Relaxed structures from a DFT study of O2 adsorbed on Rh(111) precovered with 1.3 (Cp) per nm²

They can include metastable forms and reference structures, such as a clean host or a free molecule. Learned potentials proposed many of the starting structures, and made any amorphous part.

A slab (C10H10O2Rh100), relaxed in rev-vdW-DF2 with the first 50 atoms held:
122
Lattice="13.4753 0 0 -6.7377 11.67 0 0 0 22.5" pbc="T T F"
Rh 0 1.556 6
Rh 2.695 1.556 6
Rh 5.39 1.556 6
Rh 8.085 1.556 6
Rh 10.78 1.556 6
Rh -1.347 3.89 6
Rh 1.348 3.89 6
Rh 4.043 3.89 6
Rh 6.738 3.89 6
Rh 9.433 3.89 6
Rh -2.695 6.224 6
Rh 0 6.224 6
Rh 2.695 6.224 6
Rh 5.39 6.224 6
Rh 8.085 6.224 6
Rh -4.043 8.558 6
Rh -1.347 8.558 6
Rh 1.348 8.558 6
Rh 4.043 8.558 6
Rh 6.738 8.558 6
Rh -5.39 10.892 6
Rh -2.695 10.892 6
Rh 0 10.892 6
Rh 2.695 10.892 6
Rh 5.39 10.892 6
Rh 1.348 0.778 8.2
Rh 4.043 0.778 8.2
Rh 6.738 0.778 8.2
Rh 9.433 0.778 8.2
Rh 12.128 0.778 8.2
Rh 0 3.112 8.2
Rh 2.695 3.112 8.2
Rh 5.39 3.112 8.2
Rh 8.085 3.112 8.2
Rh 10.78 3.112 8.2
Rh -1.347 5.446 8.2
Rh 1.348 5.446 8.2
Rh 4.043 5.446 8.2
Rh 6.738 5.446 8.2
Rh 9.433 5.446 8.2
Rh -2.695 7.78 8.2
Rh 0 7.78 8.2
Rh 2.695 7.78 8.2
Rh 5.39 7.78 8.2
Rh 8.085 7.78 8.2
Rh -4.043 10.114 8.2
Rh -1.347 10.114 8.2
Rh 1.348 10.114 8.2
Rh 4.043 10.114 8.2
Rh 6.738 10.114 8.2
Rh 4.046 11.663 10.333
Rh 13.457 -0.001 10.386
Rh 1.336 2.344 10.371
Rh 4.042 2.338 10.352
Rh 6.747 2.341 10.354
Rh 9.453 2.328 10.378
Rh 12.117 2.343 10.401
Rh -2.684 4.661 10.376
Rh 0 4.664 10.377
Rh 2.682 4.66 10.372
Rh 5.391 4.677 10.364
Rh 8.091 4.681 10.381
Rh -1.343 6.99 10.366
Rh 1.343 6.991 10.369
Rh 4.047 6.994 10.362
Rh 6.742 6.997 10.376
Rh 9.427 6.991 10.382
Rh -2.703 9.325 10.362
Rh 0.003 9.331 10.352
Rh 2.703 9.327 10.364
Rh 5.402 9.326 10.377
Rh 8.069 9.325 10.373
Rh -4.053 11.667 10.357
Rh -1.342 11.668 10.355
Rh 1.369 11.659 10.383
Rh 0.025 1.542 12.508
Rh 2.719 1.544 12.52
Rh 5.389 1.548 12.521
Rh 8.057 1.559 12.522
Rh 4.052 3.872 12.519
Rh 6.731 3.855 12.515
Rh 9.421 3.893 12.522
Rh -2.703 6.24 12.509
Rh 2.718 6.231 12.508
Rh 4.013 8.538 12.496
Rh -4.013 8.585 12.512
Rh -1.342 8.574 12.524
Rh 1.34 8.571 12.526
Rh -5.387 10.907 12.523
Rh -2.689 10.896 12.525
Rh 0.003 10.891 12.524
Rh 10.757 1.593 12.597
Rh 5.376 6.207 12.609
Rh 0.009 6.255 12.605
Rh 2.704 10.899 12.597
Rh 5.376 10.911 12.578
Rh -1.352 3.904 12.7
Rh 1.374 3.889 12.692
Rh 8.09 6.212 12.705
Rh 6.737 8.571 12.68
O 4.053 11.135 14.207
O 10.794 0.887 14.443
C 0.043 5.698 14.645
C 5.868 6.518 14.642
C 0.747 3.432 14.734
C -0.73 3.454 14.738
C -1.148 4.827 14.709
C 1.21 4.792 14.698
C 7.231 5.947 14.711
C 8.185 7.02 14.737
C 6.037 7.985 14.689
C 7.439 8.295 14.726
H 5.254 8.659 15.044
H -1.326 2.627 15.129
H 1.319 2.594 15.135
H 7.424 4.943 15.092
H 2.184 5.116 15.068
H -2.112 5.179 15.079
H 9.195 6.945 15.143
H 7.857 9.221 15.121
H 5.05 6.042 15.196
H 0.061 6.65 15.187

A slab (C10H10O2Rh100), relaxed in rev-vdW-DF2 with the first 50 atoms held:
122
Lattice="13.4753 0 0 -6.7377 11.67 0 0 0 22.5" pbc="T T F"
Rh 0 1.556 6
Rh 2.695 1.556 6
Rh 5.39 1.556 6
Rh 8.085 1.556 6
Rh 10.78 1.556 6
Rh -1.347 3.89 6
Rh 1.348 3.89 6
Rh 4.043 3.89 6
Rh 6.738 3.89 6
Rh 9.433 3.89 6
Rh -2.695 6.224 6
Rh 0 6.224 6
Rh 2.695 6.224 6
Rh 5.39 6.224 6
Rh 8.085 6.224 6
Rh -4.043 8.558 6
Rh -1.347 8.558 6
Rh 1.348 8.558 6
Rh 4.043 8.558 6
Rh 6.738 8.558 6
Rh -5.39 10.892 6
Rh -2.695 10.892 6
Rh 0 10.892 6
Rh 2.695 10.892 6
Rh 5.39 10.892 6
Rh 1.348 0.778 8.2
Rh 4.043 0.778 8.2
Rh 6.738 0.778 8.2
Rh 9.433 0.778 8.2
Rh 12.128 0.778 8.2
Rh 0 3.112 8.2
Rh 2.695 3.112 8.2
Rh 5.39 3.112 8.2
Rh 8.085 3.112 8.2
Rh 10.78 3.112 8.2
Rh -1.347 5.446 8.2
Rh 1.348 5.446 8.2
Rh 4.043 5.446 8.2
Rh 6.738 5.446 8.2
Rh 9.433 5.446 8.2
Rh -2.695 7.78 8.2
Rh 0 7.78 8.2
Rh 2.695 7.78 8.2
Rh 5.39 7.78 8.2
Rh 8.085 7.78 8.2
Rh -4.043 10.114 8.2
Rh -1.347 10.114 8.2
Rh 1.348 10.114 8.2
Rh 4.043 10.114 8.2
Rh 6.738 10.114 8.2
Rh 5.4 9.337 10.334
Rh 0.011 -0.001 10.365
Rh 2.704 0.002 10.363
Rh -1.342 2.333 10.352
Rh 6.734 2.333 10.352
Rh 9.437 2.329 10.354
Rh 1.352 2.35 10.38
Rh 4.04 2.35 10.372
Rh -2.689 4.68 10.361
Rh 0.016 4.664 10.377
Rh 2.699 4.669 10.374
Rh 5.379 4.671 10.372
Rh 8.085 4.679 10.356
Rh -4.041 7.02 10.373
Rh -1.342 7.013 10.382
Rh 1.353 6.996 10.364
Rh 4.036 7.01 10.391
Rh 6.731 7.019 10.385
Rh -5.376 9.33 10.377
Rh -2.689 9.335 10.374
Rh -0.008 9.324 10.38
Rh 2.712 9.321 10.379
Rh -1.355 11.666 10.365
Rh 1.347 11.657 10.356
Rh 4.062 11.656 10.383
Rh 2.697 1.534 12.506
Rh 10.78 1.55 12.526
Rh -0.024 1.551 12.526
Rh 5.411 1.556 12.517
Rh 8.09 1.558 12.521
Rh -1.365 3.872 12.524
Rh 6.76 3.875 12.522
Rh 9.432 3.881 12.526
Rh -2.705 6.184 12.512
Rh -0.02 6.222 12.51
Rh 5.418 6.207 12.511
Rh 8.076 6.212 12.523
Rh 1.337 8.557 12.523
Rh -5.389 10.925 12.497
Rh 0.025 10.914 12.514
Rh 2.678 10.91 12.523
Rh 2.681 6.22 12.589
Rh 3.997 8.546 12.608
Rh 6.712 8.558 12.579
Rh -2.691 10.913 12.606
Rh 5.385 10.873 12.601
Rh 1.327 3.874 12.705
Rh 4.063 3.878 12.692
Rh -4.055 8.551 12.681
Rh -1.335 8.558 12.704
O 5.851 9.578 14.211
O 4.627 8.853 14.448
C 2.715 5.693 14.637
C -2.718 10.334 14.64
C 1.97 3.44 14.74
C 3.448 3.437 14.733
C 1.534 4.81 14.707
C 3.893 4.803 14.692
C -3.452 8.079 14.726
C -1.975 8.082 14.736
C -3.898 9.444 14.69
C -1.535 9.449 14.707
H -4.875 9.776 15.049
H 4.033 2.613 15.143
H 0.567 5.149 15.079
H 4.863 5.143 15.06
H -4.038 7.248 15.123
H -1.395 7.254 15.147
H -0.571 9.792 15.085
H 1.385 2.618 15.155
H 2.729 6.653 15.165
H -2.723 11.28 15.193

A slab (C10H10O2Rh100), relaxed in rev-vdW-DF2 with the first 50 atoms held:
122
Lattice="13.4753 0 0 -6.7377 11.67 0 0 0 22.5" pbc="T T F"
Rh 0 1.556 6
Rh 2.695 1.556 6
Rh 5.39 1.556 6
Rh 8.085 1.556 6
Rh 10.78 1.556 6
Rh -1.347 3.89 6
Rh 1.348 3.89 6
Rh 4.043 3.89 6
Rh 6.738 3.89 6
Rh 9.433 3.89 6
Rh -2.695 6.224 6
Rh 0 6.224 6
Rh 2.695 6.224 6
Rh 5.39 6.224 6
Rh 8.085 6.224 6
Rh -4.043 8.558 6
Rh -1.347 8.558 6
Rh 1.348 8.558 6
Rh 4.043 8.558 6
Rh 6.738 8.558 6
Rh -5.39 10.892 6
Rh -2.695 10.892 6
Rh 0 10.892 6
Rh 2.695 10.892 6
Rh 5.39 10.892 6
Rh 1.348 0.778 8.2
Rh 4.043 0.778 8.2
Rh 6.738 0.778 8.2
Rh 9.433 0.778 8.2
Rh 12.128 0.778 8.2
Rh 0 3.112 8.2
Rh 2.695 3.112 8.2
Rh 5.39 3.112 8.2
Rh 8.085 3.112 8.2
Rh 10.78 3.112 8.2
Rh -1.347 5.446 8.2
Rh 1.348 5.446 8.2
Rh 4.043 5.446 8.2
Rh 6.738 5.446 8.2
Rh 9.433 5.446 8.2
Rh -2.695 7.78 8.2
Rh 0 7.78 8.2
Rh 2.695 7.78 8.2
Rh 5.39 7.78 8.2
Rh 8.085 7.78 8.2
Rh -4.043 10.114 8.2
Rh -1.347 10.114 8.2
Rh 1.348 10.114 8.2
Rh 4.043 10.114 8.2
Rh 6.738 10.114 8.2
Rh 0.011 0.002 10.361
Rh 2.708 0.004 10.375
Rh 10.782 -0.001 10.351
Rh 1.351 2.347 10.374
Rh 4.038 2.347 10.37
Rh 6.732 2.334 10.35
Rh 9.434 2.336 10.351
Rh -1.345 2.35 10.374
Rh -2.688 4.669 10.355
Rh 0.009 4.655 10.385
Rh 2.693 4.669 10.377
Rh 5.377 4.665 10.371
Rh 8.09 4.674 10.357
Rh -4.021 7.007 10.413
Rh -1.344 7.01 10.366
Rh 1.326 6.974 10.412
Rh 4.027 6.991 10.37
Rh 6.738 7 10.358
Rh -5.373 9.328 10.37
Rh -2.698 9.339 10.374
Rh -0.008 9.329 10.367
Rh 2.685 9.323 10.356
Rh 5.392 9.33 10.355
Rh -1.362 11.667 10.376
Rh 1.339 11.663 10.355
Rh -0.019 1.54 12.518
Rh 2.692 1.549 12.5
Rh 10.769 1.541 12.521
Rh 5.416 1.573 12.512
Rh 8.093 1.558 12.522
Rh 6.755 3.887 12.519
Rh 9.406 3.874 12.518
Rh 5.422 6.247 12.516
Rh 8.08 6.214 12.528
Rh 1.357 8.578 12.528
Rh 4.044 8.576 12.527
Rh 6.721 8.555 12.518
Rh -5.427 10.909 12.512
Rh 0.034 10.92 12.513
Rh 2.701 10.896 12.525
Rh 5.383 10.889 12.524
Rh -1.365 3.838 12.597
Rh -2.693 6.226 12.556
Rh 2.701 6.248 12.604
Rh -0.044 6.259 12.58
Rh -1.345 8.601 12.596
Rh 1.36 3.884 12.688
Rh 4.076 3.897 12.679
Rh -4.063 8.558 12.705
Rh -2.689 10.93 12.686
O -1.442 5.921 14.213
O -1.478 4.51 14.46
C 2.749 5.662 14.647
C -1.868 8.889 14.64
C 2.046 3.4 14.727
C 3.523 3.42 14.722
C 1.586 4.758 14.709
C 3.943 4.795 14.69
C -3.242 8.343 14.717
C -4.178 9.431 14.734
C -2.013 10.357 14.696
C -3.411 10.692 14.724
H 4.914 5.146 15.045
H 1.466 2.567 15.128
H 4.127 2.602 15.117
H 0.61 5.063 15.08
H -3.449 7.348 15.107
H -5.193 9.367 15.127
H -1.217 11.01 15.057
H -3.82 11.623 15.118
H 2.739 6.615 15.187
H -1.052 8.392 15.177

A slab (C10H10O2Rh100), relaxed in rev-vdW-DF2 with the first 50 atoms held:
122
Lattice="13.4753 0 0 -6.7377 11.67 0 0 0 22.5" pbc="T T F"
Rh 0 1.556 6
Rh 2.695 1.556 6
Rh 5.39 1.556 6
Rh 8.085 1.556 6
Rh 10.78 1.556 6
Rh -1.347 3.89 6
Rh 1.348 3.89 6
Rh 4.043 3.89 6
Rh 6.738 3.89 6
Rh 9.433 3.89 6
Rh -2.695 6.224 6
Rh 0 6.224 6
Rh 2.695 6.224 6
Rh 5.39 6.224 6
Rh 8.085 6.224 6
Rh -4.043 8.558 6
Rh -1.347 8.558 6
Rh 1.348 8.558 6
Rh 4.043 8.558 6
Rh 6.738 8.558 6
Rh -5.39 10.892 6
Rh -2.695 10.892 6
Rh 0 10.892 6
Rh 2.695 10.892 6
Rh 5.39 10.892 6
Rh 1.348 0.778 8.2
Rh 4.043 0.778 8.2
Rh 6.738 0.778 8.2
Rh 9.433 0.778 8.2
Rh 12.128 0.778 8.2
Rh 0 3.112 8.2
Rh 2.695 3.112 8.2
Rh 5.39 3.112 8.2
Rh 8.085 3.112 8.2
Rh 10.78 3.112 8.2
Rh -1.347 5.446 8.2
Rh 1.348 5.446 8.2
Rh 4.043 5.446 8.2
Rh 6.738 5.446 8.2
Rh 9.433 5.446 8.2
Rh -2.695 7.78 8.2
Rh 0 7.78 8.2
Rh 2.695 7.78 8.2
Rh 5.39 7.78 8.2
Rh 8.085 7.78 8.2
Rh -4.043 10.114 8.2
Rh -1.347 10.114 8.2
Rh 1.348 10.114 8.2
Rh 4.043 10.114 8.2
Rh 6.738 10.114 8.2
Rh -1.349 2.338 10.348
Rh 1.349 2.342 10.35
Rh 9.433 2.337 10.348
Rh -1.342 7.01 10.346
Rh 2.694 0.003 10.352
Rh 5.399 0.005 10.362
Rh 4.045 2.348 10.366
Rh 6.739 2.346 10.376
Rh -2.699 4.691 10.382
Rh 0.008 4.696 10.385
Rh 2.708 4.68 10.37
Rh 5.392 4.669 10.376
Rh 8.071 4.666 10.377
Rh -4.033 6.986 10.395
Rh 1.341 7.004 10.414
Rh 4.047 7.004 10.396
Rh 6.723 6.992 10.381
Rh -2.692 9.332 10.35
Rh 0.02 9.326 10.365
Rh 2.696 9.329 10.376
Rh 5.377 9.323 10.365
Rh 8.077 9.322 10.357
Rh 1.36 11.662 10.367
Rh 4.026 11.656 10.375
Rh 6.728 11.66 10.354
Rh 0.006 1.548 12.518
Rh 2.683 1.542 12.524
Rh 5.385 1.521 12.51
Rh 8.104 1.564 12.511
Rh 10.786 1.563 12.519
Rh -1.347 3.827 12.51
Rh 1.349 3.859 12.525
Rh 9.442 3.87 12.522
Rh 2.673 6.198 12.509
Rh 8.109 6.237 12.514
Rh -4.046 8.572 12.526
Rh -1.371 8.603 12.493
Rh 6.747 8.576 12.524
Rh -5.385 10.889 12.527
Rh -2.71 10.894 12.522
Rh -0.027 10.907 12.505
Rh 5.422 10.911 12.512
Rh 4.029 3.861 12.608
Rh -2.678 6.215 12.649
Rh -0.033 6.197 12.633
Rh 4.056 8.572 12.605
Rh 6.754 3.864 12.691
Rh 5.396 6.225 12.702
Rh 1.335 8.558 12.675
Rh 2.703 10.918 12.692
O -2.038 6.233 14.503
O -0.645 6.227 14.498
C 4.561 4.106 14.642
C 3.521 8.865 14.641
C 5.929 3.55 14.696
C 6.876 4.63 14.731
C 4.719 5.572 14.702
C 6.119 5.899 14.735
C 2.154 8.294 14.688
C 1.197 9.365 14.714
C 3.346 10.331 14.701
C 1.943 10.638 14.723
H 6.134 2.543 15.063
H 7.89 4.556 15.125
H 3.931 6.215 15.09
H 6.534 6.82 15.146
H 1.93 7.293 15.063
H 0.182 9.27 15.103
H 4.125 10.996 15.077
H 1.519 11.563 15.116
H 3.747 3.619 15.191
H 4.333 8.406 15.215
